Relaxed structures: amorphous SiO2/HfO2 with an oxide layer of 75% Ra and 25% Ce

Each slab has the added oxide between SiO2 below and HfO2 above. Learned potentials melted, quenched and relaxed it. DFT then relaxed only its middle, for up to 12 steps.

A slab (Ce2Hf24O106Ra6Si24), relaxed in r2SCAN:
162
Lattice="10.5 0 0 0 10.5 0 0 0 30" pbc="T T F"
O 9.89 1.242 5.234
O 2.17 0.05 5.275
O 4.675 0.869 5.3
O 7.197 1.579 5.477
O 4.207 8.718 5.637
O 5.341 3.475 5.756
Si 0.76 0.581 5.928
Si 3.661 10.243 5.905
Si 5.706 1.906 6.02
O 4.379 6.017 6.014
O 2.787 3.875 6.117
Si 8.631 1.666 6.228
Si 4.265 4.461 6.469
Si 4.683 7.5 6.627
O 0.191 9.733 6.634
O 8.65 3.185 6.817
O 0.354 4.46 6.785
O 1.183 1.843 6.853
O 6.298 7.531 6.889
Si 1.56 3.396 7.064
O 8.454 5.859 7.192
Si 9.352 4.511 7.421
O 8.646 0.603 7.47
O 3.704 10.429 7.53
O 5.608 1.663 7.637
Si 7.62 7.162 7.776
O 8.622 8.437 7.773
Si 9.533 9.768 7.777
O 3.813 7.754 7.983
O 4.452 4.374 8.094
Si 4.726 0.668 8.56
O 2.054 3.38 8.61
O 9.582 4.357 9.017
O 10.361 10.038 9.113
Si 3.562 3.409 9.187
O 7.069 6.869 9.261
O 4.012 1.841 9.44
O 5.757 10.184 9.397
Si 3.295 7.672 9.517
O 1.885 6.841 9.602
O 4.509 6.913 10.275
O 2.949 9.087 10.322
O 10.006 7.894 10.512
Si 9.951 4.212 10.583
Si 6.099 6.951 10.552
Si 9.908 9.514 10.557
O 3.249 3.948 10.689
Si 6.707 9.925 10.733
O 8.346 9.958 10.677
Si 0.805 6.961 10.833
O 0.581 3.091 10.923
O 0.147 5.557 11.183
O 6.369 8.41 11.28
O 8.585 3.988 11.423
O 6.426 5.676 11.463
Si 2.059 3.278 11.645
O 0.604 10.022 11.551
O 6.323 0.608 11.727
Si 2.059 9.248 11.725
O 1.618 7.696 12.049
O 2.598 1.803 12.073
Si 7.293 4.545 12.294
O 6.31 3.22 12.431
Si 6.24 1.677 12.937
O 2.932 9.93 12.905
O 1.924 4.16 12.961
Si 3.153 1.004 13.381
O 4.761 1.403 13.556
O 7.72 5.227 13.647
O 7.416 1.352 13.979
Ce 3.637 4.044 14.496
Ra 10.159 4.482 14.51
O 3.459 6.176 14.56
Ra 6.128 7.385 14.56
O 2.575 1.453 14.789
Si 8.29 1.053 15.339
O 5.234 3.845 15.514
O 8.741 10.008 15.473
O 9.464 2.133 15.596
O 0.542 6.704 16.05
O 2.206 4.418 16.248
Hf 2.574 6.574 16.316
O 7.354 1.261 16.675
O 4.923 6.64 16.748
O 7.713 7.433 16.701
O 2.921 8.509 16.681
Ra 0.985 0.001 16.831
O 8.646 4.716 16.903
O 5.877 9.411 16.964
Ra 4.772 1.571 17.051
Hf 9.494 6.649 17.372
Hf 7.903 9.533 17.413
Hf 8.658 2.757 17.672
Ce 6.499 5.499 17.926
Hf 4.505 8.379 17.905
O 6.588 3.423 18.148
O 9.645 8.538 18.129
O 9.311 0.601 18.213
O 0.266 2.868 18.285
Hf 1.746 4.249 18.262
O 2.752 6.081 18.386
O 0.133 5.616 18.667
O 3.334 3.049 18.75
O 3.833 9.956 19.008
O 8.174 6.344 19.213
O 5.045 6.947 19.308
O 7.515 9.743 19.39
O 8.621 2.983 19.605
O 1.09 9.704 19.69
Hf 9.642 9.884 19.924
O 1.553 4.148 20.355
Hf 10.393 2.807 20.473
Hf 10.039 6.33 20.472
Hf 3.203 6.441 20.507
O 1.367 6.986 20.615
O 1.62 1.53 20.689
Ra 6.78 1.687 20.74
Hf 3.103 2.896 20.75
Hf 2.743 10.102 20.684
Ra 6.682 7.938 21.046
O 9.483 1.031 21.184
O 4.076 4.694 21.238
O 9.39 8.19 21.152
O 4.127 1.152 21.253
O 9.667 4.584 21.331
O 3.792 8.259 21.255
O 2.763 2.896 22.915
O 8.014 2.889 22.911
O 2.755 6.405 22.919
O 8.007 6.399 22.912
O 2.753 9.903 22.916
O 8.004 9.9 22.909
O 0.041 2.897 23.103
O 5.29 2.898 23.103
O 0.034 6.399 23.11
O 5.282 6.4 23.113
O 0.032 9.9 23.11
O 5.281 9.899 23.111
Hf 4.169 1.15 23.398
Hf 9.419 1.149 23.395
Hf 4.173 4.647 23.399
Hf 9.425 4.645 23.394
Hf 4.167 8.151 23.404
Hf 9.418 8.15 23.396
Hf 1.506 2.897 24.497
Hf 6.758 2.894 24.494
Hf 1.504 6.399 24.501
Hf 6.757 6.397 24.496
Hf 1.502 9.9 24.5
Hf 6.754 9.898 24.496
O 2.797 1.15 24.872
O 8.047 1.144 24.869
O 0.355 1.153 24.925
O 5.607 1.151 24.924
O 0.361 4.647 24.923
O 2.801 4.648 24.868
O 5.613 4.646 24.924
O 8.052 4.644 24.862
O 0.355 8.15 24.923
O 5.608 8.148 24.926
O 8.048 8.149 24.866
O 2.796 8.155 24.876

A slab (Ce2Hf24O106Ra6Si24), relaxed in r2SCAN:
162
Lattice="10.5 0 0 0 10.5 0 0 0 30" pbc="T T F"
O 2.688 8.373 5.209
O 5.634 8.903 5.248
O 8.114 7.74 5.306
O 8.917 5.226 5.541
O 0.233 7.231 5.53
O 9.83 2.774 5.753
O 2.514 5.866 5.879
Si 4.132 8.754 5.911
O 1.936 1.716 6.029
O 7.098 3.295 5.957
Si 9.237 6.753 5.969
Si 1.753 7.309 6.056
Si 7.04 8.724 6.053
O 4.581 2.198 6.218
O 4.945 4.82 6.199
Si 8.638 3.799 6.254
O 7.721 10.191 6.272
O 3.812 10.216 6.519
O 10.269 0.332 6.625
Si 0.407 1.832 6.58
Si 5.612 3.394 6.622
Si 3.354 1.25 6.73
Si 3.883 5.871 6.774
O 4.424 7.41 6.799
Si 8.854 0.055 7.384
O 9.16 6.843 7.592
O 6.888 8.104 7.574
O 1.863 7.658 7.676
O 8.757 3.938 7.881
O 0.353 2.418 8.119
O 8.46 1.379 8.234
O 5.71 3.415 8.227
O 3.043 1.366 8.298
O 3.432 5.638 8.329
Si 8.254 7.881 8.446
O 9.001 9.326 8.429
Si 9.342 2.672 8.712
Si 2.546 6.866 8.954
Si 3.067 1.969 9.823
Si 5.463 3.589 9.791
O 1.367 6.206 9.817
O 3.541 7.802 9.849
O 7.721 7.223 9.863
O 3.836 3.391 9.993
O 9.529 2.845 10.297
O 6.156 4.975 10.26
O 6.127 2.324 10.536
O 1.621 2.046 10.622
O 3.903 0.844 10.679
Si 6.792 6.328 10.9
O 1.045 8.515 11.009
Si 5.46 1.024 11.298
Si 0.122 2.232 11.339
Si 1.244 6.931 11.263
O 6.425 10.295 11.323
Si 3.939 7.644 11.445
O 5.489 7.105 11.524
O 10.278 0.749 11.843
O 10.423 6.307 11.898
O 2.711 6.642 11.988
O 7.809 5.93 12.135
Ce 1.809 10.159 12.111
O 3.748 8.969 12.347
O 0.081 3.217 12.629
O 5.151 1.581 12.794
Si 9.184 6.281 12.926
Ra 8.113 10.2 13.187
O 1.042 9.053 13.728
O 2.229 1.106 13.81
O 9.064 7.645 13.767
O 9.857 5.27 14.062
Si 10.456 3.755 14.153
Si 5.312 1.988 14.324
O 6.562 2.938 14.586
O 3.998 2.925 14.699
Si 2.514 2.274 14.844
O 1.464 3.551 14.809
Hf 0.313 7.689 15.042
O 5.412 0.588 15.157
O 9.487 3.004 15.202
O 1.93 6.741 15.313
Ra 3.465 9.112 15.265
O 7.596 5.186 16.021
O 7.955 1.102 16.229
Hf 7.694 3.212 16.178
O 6.813 8.629 16.296
O 2.534 1.669 16.364
O 0.814 9.131 16.405
Ra 3.436 5.146 16.728
O 9.621 7.111 16.695
Hf 6.455 0.018 16.905
Hf 7.567 6.893 16.965
Ra 10.442 1.161 17.125
O 5.569 2.204 17.494
O 4.556 10.156 17.684
O 5.824 6.118 17.811
Hf 3.651 1.387 18.061
Ce 0.269 8.189 18.244
O 8.035 3.235 18.298
O 9.227 9.648 18.413
O 2.284 7.161 18.507
O 2.814 3.279 18.778
O 2.106 0.202 18.921
O 6.994 0.351 18.934
O 7.972 6.979 19.001
Hf 6.556 2.364 19.352
Hf 6.161 5.927 19.722
O 4.6 1.647 19.946
O 5.468 4.073 20.043
O 10.194 1.184 20.063
O 0.241 6.575 20.139
O 4.551 6.894 20.224
Hf 8.593 10.461 20.249
Hf 2.499 6.911 20.417
Ra 10.108 3.776 20.454
Ra 5.003 9.583 20.547
Hf 3.56 3.323 20.597
Hf 1.259 0.101 20.669
O 10.201 9.108 20.674
Hf 8.979 7.26 20.781
O 7.587 1.705 21.04
O 2.412 5.029 21.128
O 7.752 5.578 21.135
O 2.194 1.858 21.239
O 2.337 8.806 21.151
O 7.62 8.813 21.157
O 3.706 0.038 22.837
O 8.955 0.04 22.836
O 3.701 3.548 22.834
O 8.952 3.54 22.836
O 3.707 7.04 22.834
O 8.956 7.043 22.833
O 1.179 0.042 23.031
O 6.429 0.04 23.027
O 1.176 3.541 23.031
O 6.426 3.542 23.03
O 1.182 7.043 23.026
O 6.431 7.043 23.033
Hf 2.292 1.792 23.32
Hf 7.543 1.792 23.32
Hf 2.295 5.292 23.318
Hf 7.543 5.292 23.319
Hf 2.298 8.793 23.32
Hf 7.548 8.792 23.321
Hf 4.963 0.04 24.418
Hf 10.21 0.039 24.419
Hf 4.955 3.542 24.417
Hf 10.206 3.54 24.42
Hf 4.96 7.041 24.42
Hf 10.213 7.041 24.415
O 0.856 1.79 24.847
O 3.666 1.797 24.789
O 6.106 1.79 24.843
O 8.915 1.792 24.793
O 0.856 5.292 24.841
O 3.663 5.295 24.794
O 6.105 5.29 24.844
O 8.916 5.294 24.79
O 0.863 8.79 24.843
O 3.671 8.791 24.794
O 6.112 8.793 24.845
O 8.922 8.793 24.793

A slab (Ce2Hf24O106Ra6Si24), relaxed in r2SCAN:
162
Lattice="10.5 0 0 0 10.5 0 0 0 30" pbc="T T F"
O 8.064 9.692 5.208
O 6.904 7.275 5.45
O 8.141 2.042 5.65
O 1.685 6.778 5.719
O 9.667 7.594 5.724
O 1.143 9.414 5.713
O 4.306 6.373 5.846
Si 8.178 8.204 5.914
O 1.596 1.596 6.027
O 2.412 4.269 6.087
Si 8.206 0.493 6.203
Si 0.683 7.931 6.247
O 10.346 3.455 6.402
Si 2.838 5.842 6.373
Si 5.647 7.048 6.502
Si 0.858 0.258 6.595
O 9.749 0.4 6.717
Si 1.409 3.101 6.66
Si 8.802 3.103 6.726
O 8.108 4.556 6.901
O 5.395 8.51 7.231
O 6.993 0.261 7.298
O 7.948 8.412 7.534
O 6.148 6.028 7.65
O 0.767 7.976 7.878
O 2.857 6.079 7.967
Si 6.639 9.309 7.967
O 8.52 2.298 8.123
O 1.36 10.481 8.118
O 1.627 2.932 8.247
Si 7.375 5.182 8.218
O 8.509 6.2 8.952
Si 0.899 9.18 8.968
O 6.852 3.969 9.152
Si 7.458 2.495 9.342
O 6.192 1.535 9.423
Si 2.161 5.944 9.5
O 6.543 9.424 9.551
O 0.585 6.376 9.746
O 9.969 8.762 9.704
Si 9.611 7.102 9.815
Si 1.639 2.985 9.873
O 2.17 8.886 9.901
O 4.253 0.071 10.002
O 2.167 4.46 10.096
Si 5.838 0.22 10.284
O 0.156 2.671 10.425
O 3.169 6.582 10.568
O 8.157 2.343 10.783
Si 3.326 9.541 10.822
O 2.572 2.108 10.856
O 9.271 4.683 11.265
O 8.94 7.158 11.345
Si 9.454 3.079 11.414
O 4.423 8.505 11.451
O 6.375 0.24 11.78
Si 3.966 6.995 11.892
O 2.506 10.301 11.957
O 5.183 5.97 12.195
Si 2.632 1.381 12.318
Si 8.958 5.843 12.327
O 9.454 2.781 12.968
Ce 7.335 9.06 12.968
O 7.562 5.601 13.098
O 3.95 1.707 13.195
O 3.128 7.181 13.241
O 10.205 5.962 13.403
O 1.483 1.603 13.458
Si 6.038 6.035 13.617
Ra 6.517 2.332 13.704
O 6.045 7.612 13.985
O 9.089 8.254 14.036
O 1.139 8.283 14.216
Si 10.352 7.32 14.37
Si 2.761 8.159 14.525
O 7.128 10.226 14.462
O 3.328 9.678 14.554
Ce 0.374 3.288 14.67
O 5.469 5.014 14.721
Hf 3.009 1.123 15.078
O 9.686 1.878 15.63
O 2.224 3.064 15.586
O 10.444 6.832 15.898
O 3.182 7.442 15.883
O 7.399 6.213 16.041
O 4.608 1.361 16.211
O 6.942 3.115 16.165
O 10.01 4.285 16.513
Ra 5.79 8.753 16.544
Ra 10.083 9.848 16.452
Hf 6.192 4.898 16.73
O 2.184 0.581 16.897
Hf 8.645 2.758 17.137
Hf 9.06 6.051 17.19
Ra 2.354 5.506 17.339
O 8.201 0.884 17.722
O 8.425 7.922 17.694
Hf 3.711 1.288 17.978
O 7.797 4.588 18.027
O 5.011 6.008 18.104
O 4.332 3.089 18.697
O 4.674 10.299 18.837
O 10.206 6.316 18.951
O 9.613 2.642 19.062
O 9.953 9.633 19.152
Hf 8.713 0.663 19.633
O 2.139 1.861 19.71
Hf 8.716 7.955 19.652
O 2.609 6.898 19.893
O 6.949 6.793 19.993
Hf 4.958 6.616 20.093
O 7.504 9.472 20.087
O 6.988 1.398 20.384
Ra 1.909 9.662 20.427
Hf 0.471 2.879 20.513
Hf 3.636 3.105 20.529
O 1.986 4.329 20.456
Hf 0.883 6.2 20.646
Hf 5.751 10.306 20.609
Ra 7.43 4.076 20.651
O 4.715 4.808 21.049
O 4.763 8.416 21.045
O 10.177 7.853 21.129
O 10.041 1.23 21.182
O 4.398 1.287 21.198
O 10.044 4.629 21.175
O 0.808 2.971 22.806
O 6.064 2.968 22.814
O 0.813 6.467 22.806
O 6.064 6.461 22.811
O 0.808 9.965 22.805
O 6.058 9.971 22.813
O 3.534 2.967 22.999
O 8.784 2.971 23.01
O 3.537 6.467 23.007
O 8.785 6.471 23.003
O 3.532 9.97 23.008
O 8.778 9.968 22.997
Hf 4.649 1.22 23.297
Hf 9.894 1.218 23.286
Hf 4.651 4.717 23.294
Hf 9.899 4.722 23.291
Hf 4.647 8.219 23.294
Hf 9.898 8.221 23.287
Hf 2.061 2.967 24.39
Hf 7.312 2.968 24.401
Hf 2.061 6.466 24.393
Hf 7.314 6.468 24.395
Hf 2.058 9.967 24.392
Hf 7.312 9.967 24.394
O 0.762 1.218 24.758
O 3.203 1.222 24.818
O 6.015 1.222 24.773
O 8.457 1.213 24.814
O 0.763 4.723 24.768
O 3.205 4.713 24.813
O 6.015 4.717 24.772
O 8.459 4.723 24.819
O 0.765 8.22 24.762
O 3.206 8.217 24.818
O 6.018 8.217 24.764
O 8.46 8.22 24.815

A slab (Ce2Hf24O106Ra6Si24), relaxed in r2SCAN:
162
Lattice="10.5 0 0 0 10.5 0 0 0 30" pbc="T T F"
O 3.106 8.949 5.174
O 0.48 10.253 5.203
O 5.95 8.423 5.325
O 4.925 0.256 5.654
O 8.492 9.428 5.761
O 8.967 1.576 5.903
Si 4.584 9.181 5.851
Si 1.683 9.349 5.897
O 7.892 6.78 6
Si 9.61 0.079 6.081
Si 7.364 8.308 6.169
O 0.907 7.991 6.29
O 6.48 2.259 6.417
O 8.209 4.13 6.593
O 10.202 5.732 6.712
Si 8.014 2.541 6.825
Si 5.309 1.259 6.858
Si 8.597 5.654 6.944
O 3.987 2.076 7.227
O 2.145 10.183 7.209
Si 0.682 6.831 7.368
O 4.511 8.769 7.446
O 10.131 0.107 7.638
O 2.105 6.207 7.74
O 7.072 8.589 7.752
O 5.833 0.377 8.121
Si 1.116 0.447 8.202
O 1.533 2.036 8.187
O 8.243 2.182 8.397
Si 3.064 2.583 8.425
Si 5.747 9.278 8.391
O 3.358 4.165 8.492
O 8.265 6.064 8.493
O 0.012 7.313 8.773
Si 2.675 5.5 9.06
O 1.028 9.938 9.517
Si 7.553 2.492 9.847
O 3.201 1.929 9.927
O 7.271 4.117 9.945
Si 8.407 5.29 9.909
O 3.688 6.459 9.905
O 5.625 8.938 9.906
O 1.466 5.209 10.013
Si 0.483 8.449 9.962
O 6.062 1.944 10.248
O 9.706 4.449 10.359
O 9.572 8.584 10.806
O 1.694 7.871 10.913
O 8.543 1.933 11.001
O 7.99 6.41 11.004
Si 0.621 4.555 11.184
Si 3.098 7.11 11.343
Si 2.608 2.022 11.491
Si 5.55 9.06 11.497
O 1.474 3.249 11.623
Si 8.448 7.826 11.706
Si 5.466 1.649 11.753
O 4.306 8.118 11.892
O 5.276 0.069 11.962
O 7.03 8.577 12.007
O 4.125 2.515 12.126
Ra 5.651 5.132 12.212
O 2.068 0.79 12.274
O 0.357 5.553 12.408
O 3.093 5.949 12.415
Si 8.27 2.033 12.615
O 6.616 2.216 12.76
O 9.109 7.45 13.115
O 8.841 3.455 13.153
O 8.755 0.817 13.496
Si 10.329 6.493 13.644
O 0.89 7.329 14.45
Ra 0.677 10.412 14.471
O 6.1 5.356 14.603
O 9.669 5.372 14.646
Si 9.391 3.752 14.683
Ra 2.429 4.561 14.757
O 0.207 2.885 15.025
O 5.4 10.268 15.393
Ce 7.436 0.512 15.539
O 8.625 9.503 15.742
O 8.312 3.469 15.851
O 5.799 2.456 16.016
Hf 6.335 4.377 16.19
O 3.088 2.4 16.618
O 4.324 4.93 16.749
Hf 4.603 0.966 16.811
Ra 9.59 7.103 16.955
Ra 4.837 7.716 17.039
O 0.822 4.732 17.087
O 10.485 0.833 17.438
Ce 0.116 2.933 17.532
O 7.132 5.706 17.531
O 6.604 0.455 17.64
O 3.449 10.043 17.656
Hf 3.675 3.609 18.1
O 0.914 8.431 18.357
O 4.463 1.77 18.807
O 8.588 8.877 19.003
O 1.93 3.347 19.111
O 8.692 3.475 19.091
O 5.512 4.017 19.101
Hf 0.056 9.978 19.094
Hf 7.427 5.089 19.414
O 5.372 9.305 19.352
Hf 7.198 10.353 19.445
O 4.181 6.796 19.482
O 9.211 6.196 19.679
Hf 3.519 10.407 19.654
O 1.58 0.613 19.841
O 9.059 0.799 19.812
Ra 1.65 6.575 20.231
O 6.738 1.417 20.619
O 6.851 6.645 20.571
Hf 5.224 2.753 20.694
Hf 5.195 7.834 20.733
Hf 8.662 7.787 20.75
Hf 8.647 2.448 20.803
Hf 1.929 2.394 20.905
O 10.362 8.884 21.043
O 3.714 1.352 21.078
O 3.482 8.987 21.133
O 0.028 3.144 21.223
O 3.448 3.844 21.174
O 7.064 3.861 21.183
O 7.075 9.107 21.192
O 1.74 0.264 22.802
O 5.242 0.264 22.806
O 8.742 0.265 22.806
O 1.743 5.516 22.812
O 5.242 5.512 22.809
O 8.745 5.516 22.808
O 1.745 2.989 23.001
O 5.244 2.985 23.003
O 8.745 2.989 23.006
O 1.745 8.237 23.004
O 5.245 8.235 23
O 8.743 8.237 23.003
Hf 3.495 4.103 23.291
Hf 6.995 4.101 23.291
Hf 10.494 4.104 23.293
Hf 3.496 9.35 23.286
Hf 6.995 9.352 23.289
Hf 10.493 9.352 23.287
Hf 1.744 1.514 24.388
Hf 5.243 1.513 24.392
Hf 8.744 1.514 24.392
Hf 1.743 6.766 24.396
Hf 5.244 6.765 24.393
Hf 8.743 6.765 24.393
O 3.494 0.218 24.757
O 6.995 0.218 24.763
O 10.494 0.219 24.759
O 3.494 2.66 24.816
O 6.993 2.659 24.818
O 10.497 2.659 24.816
O 3.495 5.469 24.765
O 6.994 5.469 24.762
O 10.493 5.47 24.767
O 3.495 7.911 24.817
O 6.992 7.91 24.817
O 10.493 7.913 24.816

A slab (Ce2Hf24O106Ra6Si24), relaxed in r2SCAN:
162
Lattice="10.5 0 0 0 10.5 0 0 0 30" pbc="T T F"
O 5.563 3.87 5.262
O 8.309 4.967 5.276
O 2.836 3.386 5.496
O 0.028 6.51 5.535
O 0.514 9.245 5.651
O 0.252 3.848 5.759
O 1.137 1.319 5.954
Si 7.028 4.199 5.964
Si 9.777 5.136 5.998
Si 4.324 3.213 6.138
O 6.629 0.207 6.156
O 9.182 0.542 6.175
O 7.637 2.713 6.172
Si 1.472 2.885 6.232
O 4.456 1.588 6.267
O 4.326 9.26 6.315
Si 0.607 7.782 6.366
Si 0.201 0.11 6.487
Si 5.103 0.162 6.708
Si 7.81 1.194 6.672
O 2.194 7.564 6.684
O 6.644 5.121 7.259
Si 3.623 8.075 7.254
O 4.559 6.758 7.468
O 4.365 4.037 7.561
O 9.522 5.233 7.585
O 10.154 7.907 7.689
O 1.792 2.909 7.824
Si 5.218 5.362 8.027
O 0.399 10.289 8.108
O 5.194 0.178 8.316
O 7.838 1.337 8.274
O 3.38 8.829 8.68
Si 10.381 8.952 8.921
Si 9.362 4.697 9.107
O 8.099 3.689 9.288
Si 1.455 2.932 9.409
Si 4.276 9.955 9.4
Si 7.325 2.286 9.546
O 0.282 4.043 9.593
O 5.311 5.442 9.587
O 8.997 8.675 9.72
O 5.663 2.411 9.847
O 3.464 0.735 9.923
O 9.075 6.003 10.001
O 0.877 1.576 10.104
O 2.938 3.241 10.113
O 0.861 9.294 10.225
Si 4.135 2.143 10.412
O 5.166 9.329 10.581
Si 8.698 7.394 10.681
O 7.895 1.73 10.945
O 7.089 7.528 10.899
Si 0.772 0.237 11.024
Si 6.35 8.814 11.525
O 9.885 0.301 11.873
Ra 4.775 5.622 11.942
O 4.117 1.943 12.045
O 7.417 9.913 11.981
O 1.948 0.216 12.135
O 9.516 7.485 12.093
Si 8.346 0.78 12.165
O 0.249 5.085 12.778
Si 3.168 0.918 12.947
O 5.699 8.194 12.872
O 8.025 5.75 13.109
Si 9.657 6.156 13.125
O 4.094 10.181 13.461
O 8.129 1.228 13.679
Si 4.633 8.737 14.039
O 3.521 7.605 14.115
O 2.628 1.66 14.24
O 5.845 4.616 14.177
Si 7.33 5.099 14.451
O 9.947 6.772 14.636
Ra 8.043 8.908 14.688
Ra 1.333 3.8 14.81
O 8.521 4.153 15.049
Ra 1.299 8.905 15.221
O 5.513 9.06 15.333
O 7.314 6.277 15.66
O 9.557 0.313 16.014
Ra 4.666 1.346 16.065
Ce 8.634 2.065 16.068
Ra 4.558 6.038 16.324
Ce 9.197 5.823 16.739
O 6.737 2.798 16.846
O 3.199 3.537 16.834
O 10.124 3.653 16.923
O 2.908 8.124 16.997
O 10.353 7.609 17.14
O 1.385 2.063 18.631
O 8.53 2.103 18.615
O 8.386 4.686 18.64
O 8.179 7.299 18.582
O 4.835 2.12 18.655
O 1.359 4.697 18.726
O 4.986 4.654 18.702
O 5.048 7.365 18.686
O 8.294 9.84 18.686
O 4.978 9.919 18.652
Hf 6.62 3.231 18.847
Hf 3.098 3.337 18.787
Hf 9.981 8.645 18.842
Hf 3.305 8.651 18.777
O 1.339 9.623 18.751
Hf 10.241 3.264 18.989
Hf 6.626 8.566 19.179
O 2.949 7.069 20.011
O 10.258 7.06 20.064
Hf 1.417 0.657 20.193
Hf 8.434 0.739 20.219
Hf 4.839 0.767 20.231
Hf 4.897 5.936 20.214
Hf 8.338 5.942 20.236
Hf 1.393 5.849 20.312
O 3.102 1.841 20.414
O 6.667 1.834 20.351
O 10.185 1.81 20.491
O 6.684 4.587 20.637
O 6.652 7.123 20.613
O 3.183 9.833 20.649
O 3.176 4.604 20.666
O 10.09 4.564 20.689
O 6.635 9.835 20.726
O 10.06 9.788 20.658
O 1.385 0.467 22.342
O 4.889 0.464 22.341
O 8.388 0.468 22.342
O 1.393 5.717 22.355
O 4.892 5.716 22.355
O 8.395 5.721 22.361
O 1.389 3.19 22.547
O 4.891 3.189 22.544
O 1.393 8.437 22.539
O 4.891 8.435 22.54
O 8.392 8.44 22.547
O 8.391 3.193 22.55
Hf 3.141 4.305 22.835
Hf 6.641 4.307 22.84
Hf 10.142 4.308 22.843
Hf 3.142 9.553 22.822
Hf 6.64 9.553 22.826
Hf 10.143 9.555 22.823
Hf 1.388 1.715 23.93
Hf 4.889 1.715 23.928
Hf 8.388 1.715 23.931
Hf 1.395 6.97 23.937
Hf 4.892 6.969 23.938
Hf 8.394 6.972 23.944
O 3.139 0.422 24.293
O 6.638 0.42 24.298
O 10.136 0.42 24.299
O 3.144 5.674 24.31
O 6.642 5.674 24.316
O 10.149 5.674 24.319
O 3.139 2.863 24.359
O 6.638 2.862 24.363
O 10.139 2.862 24.364
O 3.143 8.119 24.358
O 6.64 8.117 24.359
O 10.146 8.118 24.357

A slab (Ce2Hf24O106Ra6Si24), relaxed in r2SCAN:
162
Lattice="10.5 0 0 0 10.5 0 0 0 30" pbc="T T F"
O 8.124 0.929 5.221
O 9.106 3.44 5.421
O 7.974 6.078 5.365
O 7.489 8.835 5.438
O 5.513 0.102 5.534
O 0.269 1.223 5.493
Si 9.298 1.867 5.859
Si 7.098 10.354 5.883
O 2.879 0.58 6.033
O 4.642 2.486 6.126
Si 8.251 4.642 6.143
Si 7.268 7.373 6.118
O 5.643 7.14 6.158
O 6.774 4.021 6.343
O 1.047 9.253 6.298
Si 1.318 0.357 6.413
Si 4.408 0.924 6.417
O 4.247 4.987 6.38
O 2.831 7.26 6.477
Si 5.257 3.793 6.812
Si 4.265 6.544 6.8
Si 1.547 7.996 7.204
O 7.22 0.104 7.494
O 9.171 1.807 7.479
O 9.016 5.047 7.532
O 0.276 7.023 7.486
O 8.074 7.434 7.552
O 4.71 0.629 8.007
O 1.049 0.831 7.95
Si 9.333 6.546 8.106
O 5.75 8.758 8.311
O 5.366 3.629 8.425
O 4.401 6.579 8.422
Si 6.03 10.327 8.548
Si 10.263 1.562 8.631
O 2.059 8.61 8.611
O 2.837 3.448 8.984
O 0.215 2.984 9.303
Si 5.145 7.67 9.38
Si 4.3 3.603 9.63
O 9.211 6.369 9.67
O 9.915 0.454 9.804
O 6.41 0.416 9.997
Si 1.642 3.083 10.104
Si 2.372 8.346 10.149
O 6.186 6.974 10.397
O 4.026 8.475 10.351
O 4.808 2.413 10.598
O 7.415 2.955 10.574
O 4.163 4.955 10.556
O 2.091 6.817 10.568
Ce 7.801 5.108 10.685
Si 6.319 1.799 10.935
O 1.966 1.83 10.971
O 1.558 9.469 10.981
Si 10.46 10.114 11.131
O 1.623 4.402 11.154
O 9.58 8.689 11.188
Si 2.806 5.537 11.286
O 9.322 5.982 12.134
Ra 3.488 0.522 12.417
O 6.218 1.326 12.442
Si 9.275 7.61 12.38
O 10.298 0.396 12.485
O 6.636 5.221 12.453
O 3.236 5.902 12.789
Ce 5.578 6.936 12.757
O 7.79 7.9 12.982
O 0.071 7.815 13.422
O 5.082 8.992 13.486
Ra 8.013 0.035 13.809
Ra 0.481 4.939 13.766
O 5.259 7.04 15.076
Si 0.176 7.997 15.059
Si 5.228 8.685 15.095
O 10.22 9.507 15.413
O 9.987 6.665 15.605
O 1.772 7.895 15.557
O 6.498 9.305 15.804
O 3.895 9.318 15.865
O 10.244 2.008 16.724
Ra 3.418 5.53 16.666
Si 2.587 8.783 16.67
Ra 7.749 6.551 17.043
Hf 10.282 0.041 17.172
O 1.697 9.975 17.289
O 5.527 4.654 17.614
O 1.486 3.916 17.67
O 8.888 9.377 17.706
Si 10.495 3.248 17.757
O 9.171 4.178 17.825
O 2.997 8.013 18.029
Ra 5.618 9.711 18.406
O 0.191 0.124 19.327
O 0.062 2.728 19.338
O 3.532 5.44 19.448
O 7.375 8.024 19.376
O 3.383 0.084 19.453
O 7.636 0.346 19.477
Hf 5.449 4.298 19.492
O 0.141 8.069 19.476
O 7.276 5.458 19.557
Hf 1.845 9.292 19.595
O 0.2 5.238 19.78
Hf 8.91 9.232 19.785
O 3.939 2.909 19.858
O 6.92 2.975 19.937
Hf 1.959 4.09 19.887
Hf 8.82 4.12 19.954
O 5.291 7.823 20.924
Hf 3.546 1.287 21.001
Hf 0.147 1.392 21.033
Hf 7.125 6.847 21.031
O 2.137 7.833 20.963
Hf 7.322 1.38 21.072
Hf 3.761 6.63 21.125
Hf 0.185 6.749 21.068
O 1.822 2.56 21.201
O 9.027 2.612 21.326
O 5.432 0.599 21.424
O 8.932 7.849 21.364
O 1.807 0 21.461
O 9.03 0.045 21.541
O 5.415 5.27 21.473
O 1.987 5.302 21.565
O 8.905 5.361 21.561
O 0.183 1.238 23.189
O 3.683 1.245 23.186
O 7.183 1.245 23.188
O 0.187 6.488 23.193
O 3.683 6.496 23.191
O 7.182 6.497 23.193
O 0.185 3.962 23.384
O 3.684 3.97 23.387
O 7.187 3.971 23.381
O 0.183 9.212 23.374
O 3.684 9.219 23.388
O 7.183 9.219 23.387
Hf 1.934 5.083 23.676
Hf 5.435 5.088 23.672
Hf 8.937 5.086 23.675
Hf 1.932 10.332 23.668
Hf 5.433 10.336 23.673
Hf 8.934 10.334 23.669
Hf 0.183 2.494 24.774
Hf 3.682 2.497 24.772
Hf 7.184 2.501 24.77
Hf 0.184 7.749 24.773
Hf 3.683 7.747 24.777
Hf 7.183 7.751 24.778
O 1.932 1.202 25.14
O 5.431 1.207 25.143
O 8.932 1.204 25.141
O 1.936 6.455 25.147
O 5.432 6.457 25.145
O 8.934 6.457 25.146
O 1.931 3.644 25.204
O 5.436 3.648 25.196
O 8.934 3.647 25.201
O 1.928 8.897 25.199
O 5.434 8.899 25.205
O 8.937 8.899 25.197
